Relaxed structures from a DFT study of Mn on Si's site in Si (Fd-3m)

They can include metastable forms and reference structures, such as a clean host or a free molecule. Learned potentials proposed many of the starting structures, and made any amorphous part.

A periodic cell (MnSi255, charge +1, net moment 2 μB), relaxed in HSE06:
256
Lattice="-10.8781 10.8781 10.8781 10.8781 -10.8781 10.8781 10.8781 10.8781 -10.8781" pbc="T T T"
Si 9.518 9.519 -9.517
Si 10.879 8.16 -8.159
Si 8.158 10.878 -8.158
Si 9.521 6.802 -6.797
Si 6.798 9.52 -6.799
Si 6.8 14.954 -6.798
Si 8.157 8.158 -5.441
Si 5.443 16.311 -5.435
Si 4.084 4.092 -4.067
Si 9.519 4.08 -4.078
Si 6.799 6.8 -4.078
Si 12.237 6.798 -4.082
Si 4.078 9.52 -4.079
Si 9.517 9.518 -4.082
Si 6.795 12.239 -4.082
Si 4.079 14.954 -4.078
Si 5.437 2.718 -2.716
Si 16.314 2.72 -2.718
Si 2.714 5.446 -2.712
Si 8.157 5.438 -2.721
Si 13.592 5.432 -2.726
Si 5.436 8.158 -2.721
Si 10.874 8.155 -2.725
Si 2.719 10.878 -2.719
Si 8.151 10.873 -2.726
Si 5.439 13.596 -2.718
Si 2.724 16.31 -2.712
Si 4.08 1.361 -1.354
Si 9.521 1.361 -1.356
Si 14.956 1.359 -1.359
Si 1.359 4.081 -1.356
Si 6.799 4.08 -1.358
Si 12.237 4.076 -1.361
Si 4.08 6.802 -1.356
Si 9.517 6.798 -1.36
Si 14.962 6.786 -1.372
Si 1.36 9.519 -1.36
Si 6.795 9.518 -1.361
Si 4.078 12.237 -1.359
Si 9.505 12.243 -1.372
Si 1.358 14.954 -1.356
Si -0.001 0.001 0.003
Si 5.439 -0.001 0.003
Si 10.879 -0.001 0.002
Si 16.315 0.001 0.002
Si 2.718 2.72 0.003
Si 8.157 2.717 0
Si 13.596 2.717 -0.001
Si -0.001 5.44 0.003
Si 5.436 5.438 0
Si 10.874 5.433 -0.004
Si 16.315 5.436 0.002
Si 13.58 8.141 -0.018
Si 2.718 8.16 0.002
Si 8.152 8.155 -0.004
Si 0.002 10.879 -0.001
Si 5.436 10.877 -0.001
Si 10.86 10.861 -0.018
Si 2.72 13.596 0.002
Si 8.155 13.596 0.002
Si 0.002 16.319 0
Si 4.078 -1.359 1.36
Si 9.518 -1.359 1.361
Si 14.957 -1.359 1.36
Si 1.36 1.359 1.36
Si 6.798 1.359 1.361
Si 12.238 1.359 1.36
Si 17.677 1.359 1.361
Si -1.357 4.076 1.359
Si 4.078 4.079 1.361
Si 9.517 4.076 1.36
Si 14.958 4.074 1.359
Si 1.36 6.799 1.361
Si 6.795 6.798 1.36
Si 12.237 6.786 1.36
Si -1.355 9.518 1.359
Si 4.078 9.519 1.36
Si 9.505 9.518 1.36
Si 1.36 12.238 1.36
Si 6.793 12.239 1.359
Si -1.357 14.959 1.36
Si 4.078 14.958 1.361
Si 1.36 17.677 1.361
Si 5.437 -2.718 2.721
Si 10.877 -2.717 2.721
Si 16.318 -2.717 2.719
Si 2.719 0 2.72
Si 8.158 0 2.72
Si 13.597 0 2.72
Si 0.001 2.718 2.721
Si 5.437 2.718 2.719
Si 10.877 2.717 2.719
Si 16.318 2.717 2.721
Si -2.713 5.432 2.725
Si 2.719 5.439 2.72
Si 8.151 5.432 2.715
Si 13.597 5.43 2.72
Si 10.86 8.141 2.703
Si 0.002 8.158 2.721
Si 5.436 8.158 2.719
Si -2.711 10.878 2.72
Si 2.719 10.878 2.72
Si 8.149 10.878 2.72
Si 0.002 13.599 2.719
Si 5.436 13.599 2.721
Si -2.713 16.324 2.715
Si 2.719 16.317 2.72
Si 4.078 -4.079 4.079
Si 9.517 -4.076 4.08
Si 14.958 -4.074 4.08
Si 1.36 -1.359 4.079
Si 6.798 -1.359 4.079
Si 12.238 -1.359 4.079
Si -1.36 1.359 4.079
Si 4.078 1.36 4.079
Si 9.518 1.359 4.079
Si 14.957 1.359 4.079
Si 1.36 4.079 4.078
Si 6.795 4.076 4.081
Si 12.237 4.074 4.08
Si -1.357 6.798 4.08
Si 4.078 6.799 4.079
Si 9.505 6.786 4.085
Si 14.957 6.786 4.08
Si -4.067 9.518 4.08
Si 1.36 9.519 4.079
Si 6.793 9.518 4.08
Si -1.355 12.239 4.08
Si 4.078 12.238 4.079
Si 9.505 12.238 4.08
Si -4.067 14.97 4.085
Si 1.36 14.958 4.079
Si 6.795 14.959 4.08
Si 12.163 9.444 4.155
Si 5.436 -5.438 5.44
Si 10.874 -5.433 5.443
Si 16.315 -5.436 5.438
Si 2.718 -2.72 5.437
Si 8.157 -2.717 5.44
Si 13.596 -2.717 5.44
Si -0.001 -0.001 5.437
Si 5.439 0.001 5.437
Si 10.879 0.001 5.438
Si 16.315 -0.001 5.438
Si -2.719 2.717 5.44
Si 2.72 2.721 5.437
Si 8.159 2.72 5.437
Si 13.598 2.717 5.44
Si 0.002 5.438 5.44
Si 5.439 5.441 5.437
Si 10.879 5.436 5.438
Si -2.714 8.155 5.443
Si 2.72 8.16 5.438
Si 8.155 8.16 5.438
Si 0.002 10.877 5.44
Si 5.436 10.879 5.44
Si -2.717 13.596 5.438
Si 2.718 13.596 5.438
Si 8.152 13.602 5.443
Si -0.001 16.316 5.437
Si -5.422 10.861 5.457
Si 9.517 -6.798 6.8
Si 6.799 -4.08 6.798
Si 12.237 -4.076 6.8
Si 4.08 -1.36 6.794
Si 9.521 -1.361 6.796
Si 1.359 1.361 6.794
Si 6.8 1.36 6.796
Si 12.238 1.359 6.799
Si -1.361 4.08 6.798
Si 4.079 4.081 6.796
Si 9.517 4.078 6.8
Si -4.079 6.798 6.8
Si 1.358 6.802 6.796
Si 6.797 6.798 6.8
Si 12.232 6.786 6.812
Si -6.799 9.518 6.812
Si -1.357 9.518 6.8
Si 4.078 9.519 6.799
Si 9.505 9.513 6.812
Si -4.067 12.243 6.812
Si 1.36 12.237 6.799
Si 6.795 12.238 6.8
Si 4.08 14.954 6.796
Si 10.874 -8.155 8.165
Si 8.157 -5.438 8.16
Si 5.437 -2.718 8.156
Si 10.877 -2.717 8.16
Si 2.719 0 8.15
Si 8.165 0.005 8.152
Si 0.001 2.718 8.156
Si 5.443 2.724 8.153
Si 10.88 2.72 8.158
Si -2.719 5.438 8.16
Si 2.724 5.446 8.152
Si 8.159 5.441 8.157
Si -5.436 8.155 8.165
Si 0.002 8.158 8.16
Si 5.439 8.161 8.158
Si 10.879 8.16 8.162
Si -8.159 10.878 8.168
Si -2.713 10.873 8.166
Si 2.719 10.878 8.159
Si 8.151 10.883 8.166
Si -0.001 13.596 8.158
Si 9.517 -9.518 9.522
Si 6.799 -6.8 9.518
Si 9.519 -4.08 9.518
Si 1.359 -1.36 9.506
Si 6.811 -1.365 9.506
Si 4.079 1.36 9.506
Si 9.521 1.36 9.517
Si -4.081 4.08 9.518
Si 1.354 4.092 9.506
Si 6.799 4.08 9.518
Si -6.799 6.798 9.522
Si -1.361 6.8 9.518
Si 4.079 6.802 9.517
Si 9.517 6.798 9.52
Si -9.52 9.518 9.524
Si -4.078 9.518 9.522
Si 1.36 9.52 9.519
Si 6.795 9.517 9.522
Si 8.157 -8.158 10.881
Si 8.161 -2.718 10.88
Si 5.457 0.017 10.86
Si 2.736 2.738 10.86
Si 8.164 2.724 10.875
Si -5.439 5.438 10.881
Si 0.001 5.442 10.88
Si 5.442 5.445 10.874
Si -8.158 8.158 10.881
Si -2.719 8.158 10.881
Si 2.72 8.161 10.878
Si 8.159 8.161 10.878
Si 6.811 -4.092 12.233
Si 4.154 -1.435 12.163
Si 1.284 1.435 12.163
Si 6.811 1.36 12.238
Si -1.373 4.092 12.233
Si 4.079 4.092 12.238
Si -4.083 6.802 12.237
Si 1.359 6.804 12.237
Si 6.8 6.802 12.238
Si 5.457 -2.738 13.615
Mn 2.719 0 13.598
Si -0.019 2.738 13.615
Si 5.457 2.738 13.581
Si -2.727 5.446 13.603
Si 2.719 5.448 13.598
Si 4.154 1.435 15.033
Si 1.359 4.092 14.958
Si 2.736 -2.737 16.336
Si -0.019 0.017 16.336
Si 2.702 2.738 16.336
Si 1.359 1.36 17.69

A periodic cell (MnSi255, net moment 3 μB), relaxed in HSE06:
256
Lattice="-10.8781 10.8781 10.8781 10.8781 -10.8781 10.8781 10.8781 10.8781 -10.8781" pbc="T T T"
Si 9.524 9.522 -9.52
Si 10.886 8.165 -8.159
Si 8.163 10.878 -8.158
Si 9.529 6.812 -6.796
Si 6.803 9.522 -6.796
Si 6.805 14.944 -6.796
Si 10.877 5.441 -5.438
Si 5.44 5.453 -5.437
Si 8.163 8.164 -5.435
Si 13.598 8.156 -5.435
Si 5.444 10.878 -5.433
Si 5.445 16.296 -5.432
Si 4.079 4.114 -4.059
Si 9.515 4.078 -4.081
Si 6.802 6.807 -4.075
Si 12.238 6.797 -4.075
Si 4.081 9.522 -4.074
Si 9.524 9.519 -4.072
Si 6.807 12.235 -4.071
Si 4.081 14.944 -4.072
Si 8.158 5.44 -2.719
Si 13.594 5.416 -2.735
Si 2.716 5.462 -2.704
Si 5.442 8.164 -2.714
Si 10.882 8.16 -2.709
Si 2.719 10.878 -2.714
Si 8.17 10.879 -2.707
Si 5.443 13.591 -2.712
Si 2.721 16.294 -2.703
Si 6.796 4.078 -1.362
Si 12.235 4.066 -1.366
Si 17.68 4.071 -1.363
Si 9.52 6.796 -1.357
Si 14.957 6.764 -1.38
Si 1.357 9.522 -1.353
Si 6.805 9.519 -1.353
Si 4.081 12.234 -1.353
Si 4.078 17.675 -1.363
Si 4.081 6.812 -1.348
Si 1.357 14.944 -1.348
Si 2.719 2.721 -0.003
Si 8.151 2.713 -0.004
Si 13.597 2.711 -0.003
Si -0.001 5.437 -0.001
Si 5.439 5.44 0
Si 10.871 5.418 -0.006
Si 16.318 5.425 -0.001
Si 13.59 8.105 -0.024
Si 2.718 8.165 0.009
Si 8.168 8.16 0.005
Si -0.005 10.878 0.006
Si 5.443 10.877 0.006
Si 2.72 13.59 0.009
Si -0.002 16.315 0
Si 2.718 19.034 -0.003
Si 4.074 -1.358 1.357
Si 9.513 -1.356 1.358
Si 14.959 -1.356 1.358
Si 1.364 1.358 1.357
Si 6.792 1.356 1.358
Si 12.235 1.356 1.358
Si 17.681 1.356 1.358
Si -1.349 4.066 1.358
Si 4.078 4.08 1.359
Si 9.511 4.066 1.358
Si 14.958 4.066 1.359
Si 1.358 6.798 1.361
Si 6.802 6.797 1.361
Si 12.231 6.767 1.354
Si 4.081 9.52 1.365
Si 9.532 9.518 1.369
Si 1.356 12.236 1.365
Si 6.803 12.239 1.362
Si 4.08 14.958 1.361
Si 1.359 17.676 1.359
Si 5.43 -2.713 2.721
Si 10.874 -2.712 2.72
Si 16.32 -2.712 2.72
Si 2.719 0 2.72
Si 8.153 0 2.72
Si 13.597 0 2.72
Si 0.008 2.712 2.721
Si 5.43 2.712 2.719
Si 10.874 2.711 2.72
Si 16.32 2.711 2.72
Si -2.704 5.416 2.723
Si 2.719 5.439 2.72
Si 8.142 5.416 2.717
Si 13.597 5.421 2.72
Si 10.853 8.105 2.713
Si -0.004 8.156 2.719
Si 5.442 8.156 2.721
Si 2.719 10.878 2.72
Si 8.165 10.878 2.72
Si -0.004 13.6 2.721
Si 5.442 13.599 2.72
Si -2.704 16.34 2.717
Si 2.719 16.317 2.72
Si 4.078 -4.08 4.081
Si 9.511 -4.066 4.082
Si 14.958 -4.067 4.081
Si 1.364 -1.358 4.083
Si 6.792 -1.357 4.082
Si 12.235 -1.356 4.082
Si -1.354 1.356 4.082
Si 4.074 1.358 4.083
Si 9.513 1.356 4.082
Si 14.959 1.356 4.082
Si 1.359 4.08 4.081
Si 6.787 4.066 4.082
Si 12.236 4.066 4.081
Si -1.364 6.797 4.079
Si 4.08 6.798 4.079
Si 9.497 6.763 4.08
Si 14.963 6.767 4.086
Si 12.219 9.387 4.099
Si 1.356 9.52 4.075
Si 6.803 9.517 4.078
Si -1.366 12.239 4.078
Si 4.081 12.236 4.075
Si -4.059 14.992 4.08
Si 1.358 14.958 4.079
Si 5.439 -5.441 5.44
Si 10.871 -5.419 5.446
Si 8.151 -2.713 5.444
Si 13.597 -2.712 5.443
Si 0.004 -0.001 5.444
Si 5.433 0 5.444
Si 10.872 0 5.445
Si -2.713 2.713 5.444
Si 2.718 2.721 5.443
Si 8.152 2.713 5.443
Si 13.597 2.711 5.443
Si -0.002 5.441 5.44
Si 5.439 5.437 5.441
Si 10.876 5.425 5.441
Si -2.73 8.16 5.435
Si 2.72 8.165 5.431
Si 8.164 8.155 5.434
Si -0.005 10.877 5.434
Si 5.443 10.878 5.434
Si -2.726 13.601 5.434
Si 2.718 13.591 5.431
Si 13.604 8.105 5.464
Si 9.52 -6.796 6.797
Si 6.796 -4.079 6.802
Si 12.235 -4.066 6.806
Si 4.076 -1.361 6.805
Si 9.51 -1.357 6.807
Si 1.361 1.361 6.805
Si 6.792 1.358 6.806
Si 12.235 1.356 6.804
Si -1.359 4.078 6.802
Si 4.078 4.08 6.803
Si 9.514 4.071 6.803
Si -4.083 6.796 6.797
Si 1.357 6.812 6.788
Si 6.801 6.799 6.798
Si 12.237 6.763 6.82
Si -1.367 9.519 6.793
Si 4.081 9.522 6.793
Si 9.534 9.518 6.783
Si -4.096 12.238 6.783
Si 1.357 12.234 6.793
Si 6.805 12.236 6.793
Si 4.081 14.944 6.788
Si 2.722 5.462 8.143
Si -5.444 8.16 8.149
Si -2.732 10.879 8.147
Si 8.169 10.877 8.148
Si 8.158 -5.44 8.159
Si 5.433 -2.723 8.165
Si 10.873 -2.713 8.166
Si 2.719 0 8.166
Si 8.146 -0.001 8.171
Si 0.005 2.723 8.165
Si 5.434 2.717 8.169
Si 10.874 2.713 8.165
Si -2.72 5.44 8.159
Si 8.158 5.438 8.159
Si -0.004 8.164 8.154
Si 5.443 8.165 8.152
Si 10.883 8.155 8.153
Si 2.719 10.878 8.154
Si -5.445 13.601 8.153
Si -0.005 13.591 8.152
Si 5.442 13.592 8.154
Si 12.238 -6.798 9.515
Si 9.515 -4.079 9.521
Si 1.367 -1.36 9.533
Si 6.782 -1.36 9.535
Si -1.344 1.36 9.535
Si 4.07 1.36 9.533
Si 9.511 1.358 9.525
Si -4.077 4.078 9.521
Si 1.359 4.114 9.498
Si 6.796 4.082 9.521
Si -1.364 6.807 9.515
Si 4.081 6.812 9.512
Si 9.519 6.799 9.516
Si -4.086 9.519 9.512
Si 1.357 9.522 9.514
Si 6.806 9.521 9.511
Si -6.802 12.239 9.513
Si -1.369 12.235 9.511
Si 4.081 12.234 9.514
Si 8.163 -8.165 10.875
Si 8.152 -2.723 10.884
Si 0.033 0.01 10.912
Si 5.405 -0.01 10.912
Si -2.714 2.723 10.884
Si 8.148 2.717 10.883
Si 2.726 2.773 10.854
Si -5.439 5.441 10.878
Si -0.002 5.453 10.877
Si 5.445 5.46 10.872
Si -2.726 8.164 10.875
Si 2.719 8.166 10.875
Si 8.165 8.165 10.874
Si -10.874 10.879 10.874
Si -5.445 10.877 10.874
Si -0.006 10.878 10.873
Si 5.444 10.878 10.873
Si 6.819 -4.115 12.238
Si 4.098 -1.491 12.219
Si 9.513 -1.361 12.241
Si 6.785 1.359 12.247
Si 1.341 1.491 12.219
Si -1.381 4.114 12.238
Si 4.085 4.111 12.232
Si 9.514 4.081 12.239
Si -4.091 6.812 12.236
Si 1.358 6.811 12.237
Si 6.805 6.812 12.236
Si 5.463 -2.773 13.606
Mn 2.719 0 13.598
Si 8.151 0 13.598
Si -0.025 2.772 13.605
Si 5.463 2.773 13.591
Si -2.736 5.462 13.601
Si 2.719 5.457 13.598
Si 6.785 -1.36 14.95
Si -1.347 1.359 14.95
Si 4.098 1.491 14.976
Si -4.076 4.08 14.957
Si 1.353 4.111 14.964
Si 0.033 -0.011 16.284
Si 5.405 0.01 16.284
Si -2.711 2.717 16.313
Si 2.711 2.772 16.342
Si 4.07 -1.36 17.664
Si 1.367 1.359 17.664
Si 2.719 0 19.03
Si 0.004 2.717 19.028
Si 1.361 -1.362 20.392
Si -1.354 1.358 20.39

A periodic cell (MnSi255, charge -1, net moment 4 μB), relaxed in HSE06:
256
Lattice="-10.8781 10.8781 10.8781 10.8781 -10.8781 10.8781 10.8781 10.8781 -10.8781" pbc="T T T"
Si 10.878 8.16 -8.158
Si 9.52 6.799 -6.8
Si 9.512 12.24 -6.8
Si 10.879 5.439 -5.44
Si 8.155 8.155 -5.442
Si 10.873 10.879 -5.441
Si 8.15 13.604 -5.444
Si 4.073 4.074 -4.071
Si 9.521 4.08 -4.077
Si 6.795 6.792 -4.082
Si 12.236 6.799 -4.082
Si 9.512 9.517 -4.085
Si 6.777 12.24 -4.101
Si 8.126 10.877 -2.751
Si 5.444 2.718 -2.715
Si 10.883 2.726 -2.711
Si 16.313 2.723 -2.716
Si 2.722 5.439 -2.713
Si 8.16 5.44 -2.717
Si 13.6 5.439 -2.726
Si 5.435 8.155 -2.723
Si 10.878 8.161 -2.724
Si 5.433 13.604 -2.727
Si 2.716 16.317 -2.713
Si 4.081 1.358 -1.357
Si 14.954 1.364 -1.354
Si 20.39 1.361 -1.354
Si 1.359 4.079 -1.356
Si 6.8 4.08 -1.356
Si 12.239 4.093 -1.354
Si 4.077 6.8 -1.357
Si 9.518 6.804 -1.359
Si 6.793 9.517 -1.366
Si 12.233 9.521 -1.364
Si 4.077 12.24 -1.365
Si 9.474 12.235 -1.403
Si 1.361 14.956 -1.356
Si 6.794 14.958 -1.362
Si 9.539 1.362 -1.338
Si 10.819 10.881 -0.059
Si 5.443 0.001 0.003
Si 10.891 -0.001 0.014
Si 16.303 0.001 0.014
Si 21.751 -0.002 0.002
Si 2.719 2.717 0.001
Si 8.166 2.726 0.006
Si 13.598 2.729 0.004
Si 0.001 5.439 0.001
Si 5.438 5.439 0.002
Si 10.888 5.463 0.011
Si 2.719 8.161 0.001
Si 8.154 8.161 0.001
Si 5.436 10.879 -0.004
Si 2.719 13.595 0.001
Si 8.153 13.596 -0.006
Si 0 16.317 0.002
Si 5.437 16.317 0.001
Si 4.079 -1.358 1.36
Si 9.523 -1.364 1.363
Si 14.951 -1.366 1.366
Si 20.39 -1.362 1.361
Si 1.358 1.357 1.36
Si 6.804 1.362 1.361
Si 12.243 1.365 1.366
Si 17.671 1.364 1.363
Si -1.357 4.077 1.362
Si 4.078 4.078 1.36
Si 9.524 4.093 1.361
Si 14.955 4.094 1.361
Si 1.36 6.8 1.361
Si 6.795 6.799 1.359
Si 12.246 6.839 1.368
Si -1.358 9.519 1.358
Si 4.079 9.52 1.359
Si 9.514 9.521 1.355
Si 1.359 12.235 1.359
Si 6.796 12.237 1.358
Si -1.357 14.957 1.359
Si 4.078 14.956 1.361
Si 1.36 17.678 1.361
Si 5.437 -2.717 2.72
Si 2.719 0 2.72
Si 8.163 0 2.72
Si 13.597 0 2.72
Si 19.031 0 2.72
Si 0 2.717 2.72
Si 5.438 2.717 2.72
Si 10.881 2.729 2.72
Si 16.313 2.729 2.719
Si -2.713 5.438 2.717
Si 2.719 5.439 2.72
Si 8.153 5.44 2.722
Si 13.597 5.461 2.72
Si 0 8.16 2.72
Si 5.438 8.16 2.72
Si 10.875 8.185 2.741
Si -2.717 10.878 2.72
Si 2.719 10.878 2.72
Si 8.155 10.878 2.72
Si 0 13.596 2.72
Si 5.438 13.595 2.72
Si -2.715 16.316 2.722
Si 2.719 16.317 2.72
Si 4.078 -4.078 4.079
Si 1.358 -1.358 4.079
Si 6.804 -1.362 4.078
Si 12.244 -1.366 4.073
Si 17.671 -1.364 4.076
Si 4.08 1.358 4.079
Si 9.523 1.364 4.076
Si 14.951 1.365 4.073
Si 1.36 4.078 4.079
Si 6.796 4.078 4.078
Si 12.239 4.094 4.078
Si -1.357 6.799 4.08
Si 4.078 6.8 4.079
Si 9.511 6.804 4.074
Si -4.075 9.52 4.084
Si 1.359 9.521 4.08
Si 6.796 9.519 4.082
Si -1.358 12.237 4.082
Si 4.078 12.235 4.08
Si 9.513 12.236 4.083
Si -4.073 14.951 4.074
Si 1.36 14.956 4.079
Si 6.795 14.957 4.08
Si 12.157 9.544 4.165
Si 5.437 -5.439 5.437
Si 2.719 -2.718 5.438
Si 8.166 -2.726 5.434
Si 13.598 -2.73 5.436
Si 5.443 -0.001 5.437
Si 10.891 0.001 5.426
Si 16.303 -0.001 5.426
Si 2.719 2.717 5.438
Si 8.161 2.723 5.436
Si 13.596 2.729 5.436
Si 0 5.439 5.437
Si 5.437 5.439 5.438
Si 10.878 5.453 5.439
Si -2.715 8.16 5.439
Si 2.719 8.161 5.438
Si 8.153 8.16 5.445
Si 0.002 10.879 5.444
Si 5.436 10.877 5.444
Si -2.716 13.596 5.445
Si 2.719 13.595 5.438
Si 8.153 13.595 5.439
Si -5.44 16.303 5.439
Si -5.381 10.878 5.499
Si 10.818 10.877 5.499
Si 6.8 -4.08 6.795
Si 12.239 -4.093 6.793
Si 4.081 -1.359 6.797
Si 9.539 -1.363 6.778
Si 14.954 -1.364 6.794
Si 1.357 1.358 6.797
Si 6.804 1.361 6.794
Si 12.24 1.364 6.794
Si -1.362 4.08 6.795
Si 4.079 4.079 6.796
Si 9.52 4.086 6.796
Si 14.955 4.092 6.793
Si -4.08 6.804 6.799
Si 1.361 6.801 6.796
Si 6.795 6.798 6.801
Si 12.243 6.802 6.808
Si -6.795 9.52 6.805
Si -1.355 9.517 6.805
Si 4.077 9.516 6.804
Si 9.475 9.521 6.842
Si -4.037 12.234 6.842
Si 1.36 12.24 6.805
Si 6.793 12.239 6.805
Si 4.077 14.956 6.796
Si 8.19 0.001 8.127
Si 10.878 -8.161 8.164
Si 8.16 -5.44 8.157
Si 5.444 -2.718 8.154
Si 10.883 -2.726 8.151
Si 2.719 0 8.156
Si 13.597 0 8.154
Si -0.007 2.718 8.154
Si 5.438 2.717 8.154
Si 10.881 2.723 8.156
Si -2.722 5.44 8.157
Si 2.716 5.439 8.152
Si 8.156 5.438 8.161
Si -5.44 8.16 8.164
Si 0.003 8.155 8.162
Si 5.433 8.152 8.167
Si 10.872 8.16 8.164
Si -8.159 10.878 8.162
Si -2.689 10.877 8.19
Si 2.719 10.878 8.164
Si 8.127 10.879 8.19
Si 6.796 -6.793 9.521
Si 4.073 -4.075 9.51
Si 9.522 -4.081 9.517
Si 6.842 -1.357 9.475
Si 12.239 -1.362 9.513
Si 4.083 1.357 9.514
Si 9.523 1.361 9.512
Si 1.364 4.076 9.509
Si 6.798 4.074 9.519
Si -6.799 6.799 9.522
Si -1.358 6.792 9.521
Si 4.077 6.785 9.524
Si 9.516 6.798 9.522
Si -9.521 9.519 9.521
Si -4.074 9.517 9.524
Si 1.362 9.514 9.524
Si 6.777 9.515 9.54
Si 5.497 -0.002 10.819
Si 8.155 -8.155 10.882
Si 5.438 -5.425 10.878
Si 2.741 -2.695 10.874
Si 8.163 -2.718 10.872
Si 10.88 -0.002 10.874
Si 2.696 2.696 10.873
Si 8.162 2.717 10.879
Si -0.001 5.425 10.878
Si 5.428 5.415 10.889
Si 2.718 8.149 10.882
Si -8.159 8.16 10.88
Si -2.717 8.155 10.882
Si 8.15 8.152 10.884
Si 6.807 -4.076 12.244
Si 4.163 -1.336 12.157
Si 1.276 1.337 12.156
Si 6.803 1.357 12.233
Si 4.069 4.039 12.246
Si -1.37 4.076 12.244
Si -4.083 6.801 12.24
Si 1.36 6.784 12.239
Si 6.792 6.785 12.239
Si 5.444 -2.697 13.576
Mn 2.718 -0.001 13.596
Si -0.006 2.696 13.575
Si 5.441 2.693 13.619
Si -2.727 5.44 13.595
Si 2.719 5.417 13.598
Si 0.003 8.149 13.597
Si 5.435 8.149 13.599
Si 4.071 -4.04 14.949
Si 1.367 4.04 14.949
Si 6.792 -6.786 14.956
Si 4.16 1.332 15.042
Si -1.355 6.785 14.956
Si 4.077 6.783 14.956
Si 5.428 -5.415 16.307
Si 2.698 -2.696 16.323
Si 2.739 2.695 16.322
Si 0.01 5.415 16.307
Si 1.354 1.357 17.683
Si -1.36 4.074 17.677
